Relaxed point defects in Al8Te12S3 (C2/c)

Each is one defect in a periodic cell, named by the atoms that it adds and removes. Nearby atoms may have rearranged, and its site needn't be the most stable one. Unless it was free, the lattice is the bulk crystal's, which may come from another functional.

One Al vacancy (Al31S12Te48, charge +1), relaxed in r2SCAN+rVV10:
91
Lattice="-13.8567 0 -0.0416 0 13.8694 0 -6.7537 6.9347 -13.7279" pbc="T T T"
Te -13.679 12.285 -13.679
Te -20.574 19.131 -13.699
S -10.346 20.781 -13.729
Te -13.647 8.977 -13.556
S -17.128 13.897 -13.648
Te -6.659 16.022 -13.529
Te -20.177 12.443 -12.985
Al -11.456 15.185 -12.543
Al -11.738 19.376 -12.481
Al -15.7 19.565 -12.472
Al -18.359 8.274 -12.382
Al -8.833 12.638 -12.337
Te -10.062 17.379 -12.314
Te -10.272 10.44 -12.218
Te -17.137 17.364 -12.171
Te -17.11 10.502 -11.739
Al -8.11 8.963 -11.61
Al -14.928 15.945 -11.603
Te -5.605 13.93 -10.625
Te -18.824 6.708 -10.353
Te -15.443 13.746 -10.359
S -13.599 17.307 -10.405
Te -8.84 6.79 -10.308
Te -12.142 7.048 -10.346
Te -15.189 7.074 -10.281
Te -11.753 13.822 -10.304
S -7.002 10.265 -10.191
Te -8.705 14.111 -10.162
Al -5.665 8.883 -9.106
Te -17.265 10.356 -8.96
Al -12.492 16.001 -8.995
Te -10.553 10.438 -8.785
Te -17.354 17.351 -8.841
Al -4.932 12.521 -8.447
Al -16.026 15.16 -8.281
Te -10.297 17.378 -8.269
Al -15.784 5.486 -8.238
Al -9.146 8.318 -8.195
Al -8.894 12.334 -8.159
Al -11.795 5.682 -8.094
Te -6.89 15.846 -7.159
Te -13.849 8.934 -7.05
Te -6.852 5.385 -7.005
Te -13.787 12.32 -6.974
S -3.605 13.821 -7.028
S -17.117 6.905 -6.927
S -10.212 13.798 -6.912
S -10.468 7.029 -6.804
Te -6.873 8.415 -6.776
Te -13.83 15.375 -6.77
Te -6.791 11.817 -6.737
Te -13.811 4.926 -6.65
Al -4.859 15.249 -5.657
Al -4.595 5.555 -5.578
Al -11.529 12.497 -5.56
Al -8.851 15.111 -5.613
Al -15.793 8.14 -5.5
Al -11.796 8.464 -5.534
Te -10.371 3.429 -5.211
Te -3.265 3.363 -5.025
Te -10.126 10.379 -4.983
Te -3.373 10.321 -4.862
Al -8.107 4.856 -4.707
Al -15 11.77 -4.665
S -6.882 3.471 -3.481
Te -5.028 7.011 -3.462
Te -8.813 7.056 -3.502
Te -5.384 13.724 -3.523
Te -1.828 14.003 -3.473
Te -15.183 6.706 -3.368
Te -12.124 6.828 -3.448
S -13.722 10.423 -3.45
Te -8.425 13.722 -3.417
Te -11.864 13.995 -3.447
Al -5.618 4.811 -2.224
Al -12.441 11.771 -2.227
Te -10.526 3.467 -1.977
Te -3.549 10.349 -1.851
Te -3.369 3.448 -1.676
Te -10.23 10.434 -1.625
Al -4.9 1.311 -1.362
Al -8.917 1.492 -1.359
Al -9.219 5.688 -1.304
Al -1.874 8.34 -1.343
Al -2.189 12.614 -1.329
Al -11.625 8.229 -1.229
Te -6.972 11.929 -0.287
Te -6.931 8.414 -0.178
S -10.263 0.098 -0.07
Te -13.812 1.57 -0.106
S -3.286 6.965 -0.106

One Al vacancy (Al31S12Te48, charge -1), loosely relaxed in r2SCAN+rVV10:
91
Lattice="-13.8567 0 -0.0416 0 13.8694 0 -6.7537 6.9347 -13.7279" pbc="T T T"
Te -13.694 12.322 -13.652
S -17.159 13.933 -13.717
S -10.389 20.683 -13.669
Te -20.505 15.837 -13.57
Te -6.777 19.195 -13.633
Te -13.678 8.975 -13.515
Al -18.497 8.303 -12.531
Al -15.726 19.58 -12.49
Te -18.015 10.879 -12.373
Al -11.343 15.066 -12.449
Al -11.764 19.242 -12.4
Al -8.549 12.513 -12.299
Te -17.192 17.403 -12.207
Te -10.259 10.451 -12.098
Te -10.047 17.31 -12.121
Al -15.003 15.933 -11.609
Al -8.139 8.911 -11.541
Te -18.742 6.889 -10.371
S -13.713 17.302 -10.399
Te -8.801 6.743 -10.284
Te -12.193 7.017 -10.344
Te -15.219 7.1 -10.298
Te -11.881 13.728 -10.318
Te -15.811 13.777 -10.345
Te -5.147 14.021 -10.327
S -7.007 10.286 -10.218
Te -8.135 14.045 -10.22
Al -5.522 9.085 -9.059
Al -12.45 15.963 -9.132
Te -10.478 10.479 -8.769
Te -17.397 17.416 -8.84
Te -17.215 10.448 -8.574
Te -10.269 17.324 -8.497
Al -15.756 5.475 -8.238
Al -9.094 8.32 -8.207
Al -8.813 12.441 -8.224
Al -4.811 12.625 -8.166
Al -16.1 15.235 -8.197
Al -11.707 5.599 -8.141
Te -13.817 8.946 -7.088
Te -6.866 15.89 -7.057
Te -6.817 5.396 -6.972
Te -13.798 12.383 -6.991
S -17.097 6.89 -6.945
S -10.187 13.855 -6.947
S -10.432 7.011 -6.842
Te -6.84 8.459 -6.791
S -3.493 13.912 -6.751
Te -13.798 15.434 -6.844
Te -13.756 4.908 -6.685
Te -6.825 11.868 -6.655
Al -4.552 5.556 -5.569
Al -15.787 8.188 -5.575
Al -11.773 8.432 -5.589
Al -11.521 12.55 -5.608
Al -8.879 15.167 -5.591
Al -4.849 15.34 -5.532
Te -10.327 3.47 -5.085
Te -3.42 10.338 -5.029
Te -10.163 10.398 -5.012
Te -3.216 3.409 -4.949
Al -8.076 4.852 -4.68
Al -15.056 11.784 -4.705
Te -12.173 6.828 -3.504
Te -8.755 7.084 -3.517
S -13.784 10.446 -3.467
Te -5.366 13.733 -3.454
Te -11.919 14.008 -3.469
S -6.855 3.485 -3.411
Te -15.215 6.737 -3.424
Te -4.939 6.995 -3.421
Te -8.399 13.742 -3.413
Te -1.926 13.952 -3.402
Al -5.575 4.812 -2.161
Al -12.528 11.796 -2.229
Te -10.513 3.49 -2.01
Te -3.572 10.259 -1.925
Te -10.294 10.464 -1.656
Te -3.371 3.418 -1.531
Al -8.886 1.516 -1.393
Al -4.899 1.269 -1.255
Al -9.197 5.744 -1.334
Al -11.68 8.232 -1.295
Al -1.882 8.31 -1.314
Al -2.279 12.475 -1.289
Te -6.987 11.88 -0.263
S -10.262 0.163 -0.084
Te -0.147 1.388 -0.13
Te -13.578 4.756 -0.116
Te -6.862 8.394 -0.116
S -3.151 6.852 -0.026

One Al vacancy (Al31S12Te48, charge -3), loosely relaxed in r2SCAN+rVV10:
91
Lattice="-13.8567 0 -0.0416 0 13.8694 0 -6.7537 6.9347 -13.7279" pbc="T T T"
S -17.274 13.822 -13.704
Te -20.564 19.502 -13.683
S -10.362 6.918 -13.628
Te -13.667 12.322 -13.627
Te -13.689 8.911 -13.522
Te -6.7 15.822 -13.479
Al -15.833 19.55 -12.575
Al -18.618 12.371 -12.452
Al -8.778 12.566 -12.448
Al -11.422 15.224 -12.432
Al -11.746 19.454 -12.319
Te -17.244 17.323 -12.178
Te -10.259 10.396 -12.094
Te -17.12 10.354 -11.991
Te -10.095 17.432 -11.815
Al -7.916 9.035 -11.66
Al -15.033 15.963 -11.577
Te -18.768 6.759 -10.343
Te -8.354 6.817 -10.327
Te -15.792 7.066 -10.32
Te -12.29 7.141 -10.332
S -6.86 10.431 -10.272
Te -15.691 13.764 -10.34
Te -11.821 13.762 -10.318
Te -8.269 13.997 -10.28
Te -5.244 14.006 -10.344
S -13.78 17.303 -10.322
Al -5.5 9.014 -9.21
Al -12.497 15.963 -9.097
Te -17.129 10.431 -8.94
Te -10.424 10.418 -8.824
Te -17.399 17.345 -8.807
Te -10.261 17.38 -8.733
Al -11.719 5.702 -8.276
Al -9.017 8.27 -8.256
Al -15.8 5.461 -8.236
Al -8.772 12.354 -8.247
Al -4.732 12.514 -8.209
Al -16.026 15.22 -8.195
Te -13.777 8.948 -7.096
Te -6.841 15.842 -7.099
Te -13.764 12.285 -6.955
S -10.133 13.773 -6.969
Te -6.815 5.467 -6.926
S -17.095 6.878 -6.917
S -10.374 6.977 -6.889
Te -13.722 4.963 -6.752
Te -6.77 8.535 -6.816
S -3.485 13.879 -6.822
Te -13.754 15.374 -6.809
Te -6.756 11.825 -6.698
Al -15.823 8.277 -5.611
Al -11.732 8.371 -5.604
Al -11.474 12.493 -5.605
Al -8.879 15.179 -5.624
Al -4.838 15.311 -5.557
Al -4.567 5.582 -5.533
Te -10.333 3.435 -5.248
Te -3.408 10.381 -5.184
Te -3.229 3.407 -4.972
Te -10.137 10.333 -4.996
Al -8.163 4.817 -4.695
Al -15.114 11.736 -4.66
Te -12.277 6.787 -3.511
Te -5.358 13.728 -3.468
Te -11.851 13.988 -3.511
S -6.881 3.51 -3.424
Te -15.315 6.828 -3.434
Te -8.818 7.009 -3.421
Te -4.926 7.049 -3.397
S -13.809 10.468 -3.372
Te -8.38 13.752 -3.446
Te -1.915 13.962 -3.424
Al -5.61 4.841 -2.177
Al -12.525 11.853 -2.172
Te -10.349 10.368 -1.597
Te -3.593 10.38 -1.558
Te -10.539 3.386 -1.524
Te -3.422 3.436 -1.539
Al -4.919 1.275 -1.263
Al -9.169 5.559 -1.282
Al -11.831 8.205 -1.313
Al -1.932 8.406 -1.294
Al -8.984 1.296 -1.248
Al -2.22 12.586 -1.23
Te -13.904 4.874 -0.262
Te -13.859 1.639 -0.234
Te -6.947 11.86 -0.167
S -10.358 13.82 -0.159
Te -6.924 8.48 -0.098
S -3.327 6.992 -0.038

One Al vacancy (Al31S12Te48, charge -2, atomic moments summing to 0.6 μB), relaxed in r2SCAN+rVV10:
91
Lattice="-13.8567 0 -0.0416 0 13.8694 0 -6.7537 6.9347 -13.7279" pbc="T T T"
Te -13.655 12.333 -13.652
S -17.136 13.915 -13.689
S -10.344 6.895 -13.646
Te -6.722 19.294 -13.613
Te -13.652 8.981 -13.507
Te -6.654 15.569 -13.514
Al -18.409 8.344 -12.492
Al -15.746 19.544 -12.504
Al -8.631 12.594 -12.428
Al -11.403 15.117 -12.428
Al -11.739 19.361 -12.417
Te -17.24 17.387 -12.262
Te -10.285 10.492 -12.141
Te -17.525 10.743 -11.96
Te -10.101 17.362 -11.867
Al -8.132 9.037 -11.55
Al -15.072 15.932 -11.645
Te -18.759 6.84 -10.387
Te -12.243 7.08 -10.352
Te -5.137 13.991 -10.357
S -13.808 17.28 -10.382
Te -8.748 6.819 -10.333
Te -15.29 7.077 -10.307
Te -11.897 13.716 -10.321
Te -15.797 13.782 -10.34
Te -8.134 14.008 -10.251
S -6.977 10.334 -10.174
Al -12.534 15.927 -9.158
Al -5.573 9.018 -9.068
Te -17.213 10.442 -8.865
Te -17.411 17.39 -8.813
Te -10.463 10.469 -8.75
Te -10.279 17.323 -8.746
Al -8.764 12.398 -8.252
Al -15.758 5.435 -8.248
Al -11.707 5.624 -8.206
Al -9.078 8.316 -8.211
Al -4.8 12.628 -8.193
Al -16.081 15.234 -8.191
Te -13.774 8.935 -7.107
Te -6.836 15.87 -7.066
Te -6.815 5.346 -6.96
S -17.092 6.861 -6.975
Te -13.773 12.336 -6.964
S -10.147 13.802 -6.962
S -10.409 6.976 -6.87
Te -6.826 8.421 -6.778
S -3.471 13.885 -6.768
Te -13.776 15.395 -6.837
Te -13.726 4.907 -6.727
Te -6.779 11.859 -6.663
Al -4.544 5.549 -5.576
Al -15.811 8.239 -5.634
Al -11.76 8.371 -5.579
Al -11.489 12.524 -5.604
Al -8.891 15.179 -5.615
Al -4.829 15.308 -5.527
Te -10.348 3.438 -5.248
Te -3.417 10.353 -5.239
Te -10.167 10.349 -4.964
Te -3.211 3.396 -4.929
Al -8.156 4.782 -4.692
Al -15.121 11.729 -4.695
Te -15.291 6.785 -3.463
Te -12.243 6.77 -3.519
Te -8.766 7.016 -3.507
Te -11.895 13.983 -3.474
S -6.879 3.475 -3.407
Te -4.914 7.024 -3.441
S -13.844 10.422 -3.421
Te -5.355 13.722 -3.445
Te -8.411 13.767 -3.414
Te -1.904 13.942 -3.4
Al -5.599 4.838 -2.198
Al -12.6 11.804 -2.192
Te -10.53 3.485 -1.672
Te -10.356 10.42 -1.677
Te -3.385 3.447 -1.566
Te -3.585 10.349 -1.613
Al -8.887 1.517 -1.354
Al -4.89 1.288 -1.268
Al -9.181 5.707 -1.291
Al -11.688 8.141 -1.306
Al -1.913 8.371 -1.335
Al -2.189 12.529 -1.229
Te -13.911 1.799 -0.156
Te -6.97 11.888 -0.246
S -10.271 0.127 -0.085
Te -13.662 4.828 -0.101
Te -6.888 8.421 -0.118
S -3.264 6.943 -0.048

One Te vacancy (Al32S12Te47, charge +2), relaxed in r2SCAN+rVV10:
91
Lattice="-13.8567 0 -0.0416 0 13.8694 0 -6.7537 6.9347 -13.7279" pbc="T T T"
S -17.274 13.845 -13.679
S -10.365 6.899 -13.625
Te -13.647 12.403 -13.626
Te -6.803 19.284 -13.579
Te -13.661 8.935 -13.482
Te -6.736 15.889 -13.516
Al -18.418 8.196 -12.506
Al -8.8 12.606 -12.481
Al -11.399 15.259 -12.456
Al -15.736 19.518 -12.504
Al -18.709 12.491 -12.449
Al -11.739 19.39 -12.363
Te -10.331 10.463 -12.19
Te -17.23 17.349 -12.177
Te -17.056 10.443 -12.008
Te -10.102 17.433 -11.655
Al -8.148 9.038 -11.588
Al -15.017 15.959 -11.561
Te -18.785 6.782 -10.367
S -6.859 10.374 -10.366
Te -15.609 13.731 -10.36
Te -8.765 6.866 -10.28
Te -15.289 7.087 -10.331
Te -12.247 7.155 -10.333
Te -11.751 13.754 -10.342
Te -8.368 14.017 -10.278
Te -5.348 14.055 -10.344
S -13.786 17.311 -10.274
Al -5.6 9.014 -9.137
Al -12.516 15.907 -9.105
Te -17.216 10.416 -8.943
Te -10.457 10.479 -8.778
Te -17.449 17.289 -8.842
Te -10.316 17.394 -8.61
Al -15.859 5.39 -8.381
Al -4.793 12.549 -8.252
Al -11.737 5.756 -8.173
Al -8.769 12.372 -8.21
Al -16.057 15.154 -8.23
Al -9.107 8.34 -8.148
Te -6.851 15.879 -7.127
Te -6.825 5.412 -6.982
S -17.078 6.867 -7.012
Te -13.77 9.12 -7.046
Te -13.755 12.342 -6.967
S -10.114 13.827 -6.955
S -10.423 7.006 -6.793
Te -6.804 8.465 -6.801
S -3.496 13.829 -6.833
Te -13.784 15.328 -6.819
Te -13.834 5.027 -6.711
Te -6.745 11.822 -6.686
Al -15.159 7.29 -5.881
Al -11.367 12.46 -5.654
Al -4.552 5.539 -5.61
Al -8.84 15.198 -5.603
Al -4.844 15.298 -5.618
Al -11.75 8.439 -5.519
Te -10.357 3.447 -5.315
Te -3.242 3.379 -4.951
Te -10.083 10.336 -4.917
Al -8.164 4.833 -4.711
Al -14.265 12.398 -4.369
Te -12.308 6.785 -3.487
Te -4.868 7.027 -3.481
Te -5.32 13.711 -3.484
Te -12.11 13.856 -3.502
S -6.943 3.509 -3.391
Te -8.746 7.045 -3.447
S -13.897 10.464 -3.388
Te -8.322 13.752 -3.437
Te -2.169 14.022 -3.359
Te -15.398 6.713 -3.346
Al -5.636 4.872 -2.202
Al -12.528 11.648 -2.074
Te -3.71 10.366 -1.766
Te -3.433 3.447 -1.592
Te -10.282 10.346 -1.573
Te -10.542 3.438 -1.502
Al -8.842 1.452 -1.357
Al -1.997 8.501 -1.352
Al -4.925 1.28 -1.254
Al -9.135 5.647 -1.302
Al -11.833 8.197 -1.314
Al -2.324 12.47 -1.24
Te -13.905 4.932 -0.284
Te -13.909 1.522 -0.163
Te -6.941 11.85 -0.215
S -3.321 7.041 -0.079
Te -6.912 8.515 -0.099
S -10.277 13.902 -0.139

One Te vacancy (Al32S12Te47, charge -2), loosely relaxed in r2SCAN+rVV10:
91
Lattice="-13.8567 0 -0.0416 0 13.8694 0 -6.7537 6.9347 -13.7279" pbc="T T T"
S -10.332 6.899 -13.657
Te -13.675 12.354 -13.695
S -17.294 13.797 -13.74
Te -13.653 8.928 -13.601
Te -6.745 19.224 -13.611
Te -6.736 15.851 -13.481
Al -18.307 8.32 -12.535
Al -18.613 12.345 -12.451
Al -15.696 19.53 -12.499
Al -8.773 12.619 -12.439
Al -11.39 15.262 -12.406
Al -11.667 19.319 -12.382
Te -16.918 10.447 -12.082
Te -10.237 10.431 -12.123
Te -17.176 17.367 -12.131
Te -10.034 17.402 -11.862
Al -8.009 9.032 -11.547
Al -14.963 15.96 -11.536
Te -18.658 6.871 -10.383
Te -12.218 7.086 -10.357
S -6.692 10.379 -10.36
Te -8.677 6.852 -10.284
Te -15.265 7.121 -10.331
Te -15.704 13.764 -10.314
Te -11.854 13.78 -10.318
Te -5.162 13.945 -10.3
Te -8.247 14.006 -10.257
S -13.707 17.302 -10.286
Al -5.429 9.07 -9.059
Al -12.489 15.944 -8.983
Te -10.425 10.47 -8.815
Te -17.323 17.443 -8.772
Te -10.291 17.367 -8.358
Te -17.171 10.372 -8.307
Al -15.775 5.613 -8.184
Al -11.733 5.692 -8.152
Al -9.102 8.317 -8.162
Al -8.843 12.441 -8.195
Al -15.993 15.243 -8.15
Al -4.752 12.512 -8.069
Te -13.739 9.029 -7.15
Te -6.911 15.842 -7.079
Te -6.815 5.467 -6.974
S -17.126 7.046 -6.937
Te -13.866 11.997 -6.936
S -10.249 13.776 -6.919
S -10.434 7.035 -6.809
Te -6.826 8.523 -6.802
S -3.528 13.971 -6.792
Te -13.788 15.289 -6.778
Te -13.762 5.155 -6.667
Te -6.838 11.83 -6.652
Al -16.016 8.837 -5.747
Al -4.537 5.649 -5.6
Al -11.636 12.43 -5.6
Al -8.924 15.103 -5.588
Al -11.812 8.425 -5.486
Al -4.88 15.399 -5.546
Te -10.37 3.459 -5.241
Te -3.209 3.461 -5.014
Te -10.146 10.354 -4.986
Al -8.116 4.863 -4.706
Al -15.562 11.032 -4.37
Te -15.45 6.938 -3.558
Te -1.972 13.651 -3.558
S -6.805 3.515 -3.5
Te -12.42 6.785 -3.498
Te -5.223 13.705 -3.505
Te -12.044 13.927 -3.49
Te -8.757 7.038 -3.45
Te -4.891 7.088 -3.448
S -13.667 10.252 -3.394
Te -8.348 13.706 -3.446
Al -5.578 4.869 -2.221
Al -12.543 11.738 -2.21
Te -10.512 3.387 -2.103
Te -3.516 10.366 -2.096
Te -3.372 3.452 -1.626
Te -10.319 10.352 -1.607
Al -8.909 1.431 -1.423
Al -9.212 5.558 -1.355
Al -4.856 1.281 -1.313
Al -11.862 8.209 -1.348
Al -1.975 8.395 -1.341
Al -2.276 12.478 -1.229
Te -13.89 4.941 -0.269
Te -13.854 1.504 -0.163
Te -6.911 11.855 -0.226
S -3.342 6.999 -0.054
Te -6.906 8.484 -0.102
S -10.257 13.89 -0.146

One Te vacancy (Al32S12Te47, charge -4), relaxed in r2SCAN+rVV10:
91
Lattice="-13.8567 0 -0.0416 0 13.8694 0 -6.7537 6.9347 -13.7279" pbc="T T T"
Te -13.568 12.609 -13.683
S -17.268 13.89 -13.71
S -10.292 13.988 -13.73
Te -6.76 19.058 -13.659
S -10.336 20.718 -13.658
Te -13.63 8.77 -13.472
Te -6.783 15.911 -13.511
Al -12.194 15.097 -12.6
Al -18.408 8.268 -12.492
Al -15.806 19.463 -12.46
Al -18.639 12.548 -12.399
Al -8.956 12.684 -12.398
Al -11.734 19.351 -12.402
Te -10.338 10.423 -12.17
Al -14.388 16.434 -11.976
Te -16.899 17.213 -11.964
Te -17.045 10.48 -11.909
Te -10.315 17.237 -11.835
Al -8.106 9.038 -11.594
Te -18.738 6.8 -10.37
S -6.816 10.376 -10.364
Te -15.245 13.944 -10.415
Te -18.815 14.144 -10.362
Te -8.777 6.888 -10.27
Te -15.226 7.074 -10.313
Te -12.197 7.106 -10.338
Te -8.654 14.093 -10.265
Te -12.187 13.781 -10.215
S -13.795 17.507 -10.019
Al -5.575 9.006 -9.124
Te -10.48 10.487 -8.95
Al -12.492 16.069 -8.95
Te -17.179 10.41 -8.783
Te -10.197 17.362 -8.69
Te -17.453 17.388 -8.498
Al -15.585 5.282 -8.368
Al -8.866 12.432 -8.289
Al -4.745 12.614 -8.258
Al -11.708 5.615 -8.193
Al -15.987 15.258 -8.248
Al -9.167 8.39 -8.113
Te -13.772 8.921 -7.108
S -16.983 6.767 -7.034
Te -13.767 12.344 -6.953
Te -6.801 15.823 -7.036
Te -6.805 5.328 -6.927
S -10.167 13.824 -6.925
S -10.434 6.968 -6.832
Te -6.821 8.455 -6.828
Te -6.794 11.912 -6.789
S -3.413 13.864 -6.839
Te -13.778 15.419 -6.702
Te -13.68 4.951 -6.62
Al -4.427 5.401 -5.708
Al -15.837 8.207 -5.683
Al -11.458 12.45 -5.615
Al -8.864 15.164 -5.577
Al -11.775 8.378 -5.531
Al -4.744 15.271 -5.538
Te -10.048 10.291 -5.338
Te -3.461 10.341 -5.343
Te -10.288 3.452 -5.232
Te -3.173 3.317 -4.771
Al -15.154 11.707 -4.751
Al -8.108 4.827 -4.621
Te -4.847 6.94 -3.561
Te -12.371 6.823 -3.453
Te -8.734 7.077 -3.469
S -13.873 10.379 -3.521
Te -5.367 13.691 -3.46
Te -11.87 13.915 -3.479
Te -15.446 6.823 -3.422
Te -8.415 13.714 -3.395
Te -1.891 13.877 -3.381
S -6.862 3.501 -3.338
Al -12.528 11.672 -2.306
Al -5.581 4.868 -2.119
Te -10.387 10.373 -1.84
Te -3.755 10.327 -1.708
Te -10.464 3.501 -1.637
Te -3.391 3.416 -1.508
Al -4.904 1.252 -1.268
Al -8.865 1.464 -1.298
Al -9.063 5.724 -1.271
Al -11.79 8.316 -1.333
Al -2.294 12.423 -1.257
Al -2.122 8.376 -1.245
S -10.289 0.055 -0.087
Te -13.894 1.48 -0.141
Te -0.105 5.177 -0.131
Te -7.003 11.704 -0.113

One Te vacancy (Al32S12Te47, charge -3, atomic moments summing to 0.6 μB), loosely relaxed in r2SCAN+rVV10:
91
Lattice="-13.8567 0 -0.0416 0 13.8694 0 -6.7537 6.9347 -13.7279" pbc="T T T"
Te -13.566 12.584 -13.677
S -17.264 13.894 -13.707
S -10.294 13.979 -13.731
S -10.332 20.721 -13.662
Te -6.756 19.086 -13.645
Te -13.627 8.783 -13.482
Te -6.777 15.913 -13.513
Al -12.203 15.069 -12.609
Al -18.408 8.279 -12.489
Al -15.785 19.531 -12.467
Al -18.637 12.541 -12.399
Al -8.957 12.678 -12.395
Al -11.734 19.363 -12.402
Te -10.33 10.423 -12.152
Te -16.955 17.256 -12.072
Al -14.382 16.427 -11.976
Te -17.038 10.486 -11.904
Te -10.314 17.25 -11.843
Al -8.102 9.04 -11.589
Te -18.734 6.798 -10.372
S -6.818 10.375 -10.354
Te -15.235 13.911 -10.434
Te -18.826 14.132 -10.367
Te -8.755 6.854 -10.303
Te -15.228 7.085 -10.295
Te -12.193 7.104 -10.33
Te -8.666 14.078 -10.254
Te -12.185 13.781 -10.217
S -13.808 17.524 -10.034
Al -5.564 9.008 -9.124
Al -12.509 16.075 -8.963
Te -10.464 10.461 -8.872
Te -17.17 10.406 -8.78
Te -10.203 17.356 -8.722
Te -17.402 17.345 -8.63
Al -15.57 5.271 -8.37
Al -8.853 12.425 -8.268
Al -4.743 12.604 -8.261
Al -15.964 15.214 -8.261
Al -11.699 5.617 -8.19
Al -9.131 8.328 -8.157
Te -13.777 8.929 -7.113
Te -6.807 15.839 -7.051
S -16.992 6.756 -7.032
Te -6.807 5.329 -6.937
Te -13.773 12.337 -6.945
S -10.173 13.819 -6.923
S -10.419 6.968 -6.83
Te -6.814 8.445 -6.83
Te -6.783 11.899 -6.775
S -3.414 13.859 -6.844
Te -13.771 15.412 -6.709
Te -13.672 4.946 -6.622
Al -4.466 5.471 -5.657
Al -15.84 8.201 -5.688
Al -11.483 12.483 -5.597
Al -8.867 15.169 -5.588
Al -4.757 15.265 -5.555
Al -11.785 8.373 -5.543
Te -3.453 10.335 -5.313
Te -10.29 3.453 -5.248
Te -10.112 10.32 -5.192
Te -3.197 3.342 -4.839
Al -15.145 11.7 -4.733
Al -8.118 4.825 -4.626
Te -12.368 6.81 -3.472
Te -4.861 6.979 -3.516
Te -8.728 7.077 -3.466
S -13.849 10.385 -3.496
Te -5.365 13.694 -3.465
Te -11.874 13.939 -3.459
Te -15.449 6.826 -3.424
Te -8.409 13.731 -3.402
Te -1.902 13.881 -3.388
S -6.873 3.501 -3.339
Al -12.534 11.703 -2.276
Al -5.587 4.864 -2.121
Te -3.751 10.323 -1.673
Te -10.364 10.366 -1.748
Te -10.461 3.505 -1.643
Te -3.393 3.415 -1.541
Al -4.901 1.254 -1.273
Al -8.86 1.479 -1.31
Al -9.059 5.722 -1.271
Al -11.815 8.272 -1.338
Al -2.286 12.431 -1.261
Al -2.117 8.367 -1.239
S -10.296 0.069 -0.099
Te -13.892 1.498 -0.14
Te -0.106 5.145 -0.123
Te -7.013 11.688 -0.104

One S vacancy (Al32S11Te48, charge +2), relaxed in r2SCAN+rVV10:
91
Lattice="-13.8567 0 -0.0416 0 13.8694 0 -6.7537 6.9347 -13.7279" pbc="T T T"
S -10.359 6.898 -13.666
Te -13.666 12.391 -13.622
Te -6.736 15.866 -13.552
Te -6.761 19.289 -13.578
Te -13.708 8.926 -13.549
Al -8.832 12.6 -12.467
Al -15.716 19.456 -12.462
Al -18.307 8.231 -12.448
Al -11.464 15.242 -12.43
Al -11.722 19.346 -12.407
Te -10.302 10.419 -12.158
Te -17.245 17.304 -12.185
Te -17.032 10.451 -11.847
Te -10.083 17.392 -11.812
Al -19.327 11.64 -11.666
Al -8.131 8.978 -11.627
Al -15.016 15.944 -11.57
Te -12.247 7.089 -10.357
Te -15.686 13.732 -10.36
Te -18.696 6.784 -10.328
Te -8.692 6.822 -10.314
Te -15.263 7.051 -10.298
S -6.811 10.318 -10.276
Te -11.83 13.746 -10.327
Te -5.259 13.935 -10.33
Te -8.33 14.007 -10.269
S -13.749 17.292 -10.333
Al -12.479 15.945 -9.087
Al -5.427 8.963 -9.005
Te -10.443 10.45 -8.784
Te -17.386 17.349 -8.79
Te -17.136 10.43 -8.55
Te -10.239 17.35 -8.605
Al -15.735 5.416 -8.239
Al -11.738 5.641 -8.205
Al -9.093 8.297 -8.204
Al -8.828 12.409 -8.192
Al -16.014 15.206 -8.211
Al -4.789 12.611 -8.083
Te -13.741 8.948 -7.099
Te -6.818 15.894 -7.079
Te -6.763 5.44 -7.022
S -17.061 6.875 -6.975
Te -13.733 12.339 -6.965
S -10.172 13.825 -6.956
S -10.376 6.944 -6.861
Te -6.826 8.491 -6.788
S -3.447 13.905 -6.759
Te -13.761 15.409 -6.799
Te -13.725 4.916 -6.684
Te -6.815 11.841 -6.646
Al -4.534 5.611 -5.559
Al -15.751 8.195 -5.629
Al -11.705 8.366 -5.622
Al -11.462 12.498 -5.581
Al -8.86 15.189 -5.642
Al -4.823 15.314 -5.534
Te -10.336 3.481 -5.349
Te -3.382 10.362 -5.258
Te -10.106 10.345 -4.981
Te -3.254 3.429 -4.902
Al -8.22 5.011 -4.885
Al -15.104 11.797 -4.73
Te -12.179 6.814 -3.472
Te -4.983 7.116 -3.473
Te -5.42 13.74 -3.47
Te -11.784 14.106 -3.522
Te -15.269 6.824 -3.425
Te -8.899 7.064 -3.388
S -13.606 10.612 -3.394
Te -8.436 13.768 -3.443
Te -1.806 13.974 -3.396
S -7.05 3.75 -3.307
Al -5.461 4.975 -2.122
Al -12.549 8.993 -2.087
Al -12.388 12.058 -2.086
Al -8.503 4.916 -1.921
Te -10.591 3.444 -1.758
Te -3.619 10.382 -1.848
Te -3.384 3.414 -1.595
Te -10.337 10.381 -1.612
Al -4.935 1.267 -1.287
Al -8.991 1.425 -1.334
Al -2.054 8.396 -1.297
Al -2.259 12.53 -1.28
Te -13.821 5.008 -0.17
Te -6.958 11.84 -0.245
Te -13.824 1.549 -0.126
S -3.399 6.981 -0.07
Te -6.961 8.485 -0.136
S -10.294 13.838 -0.092
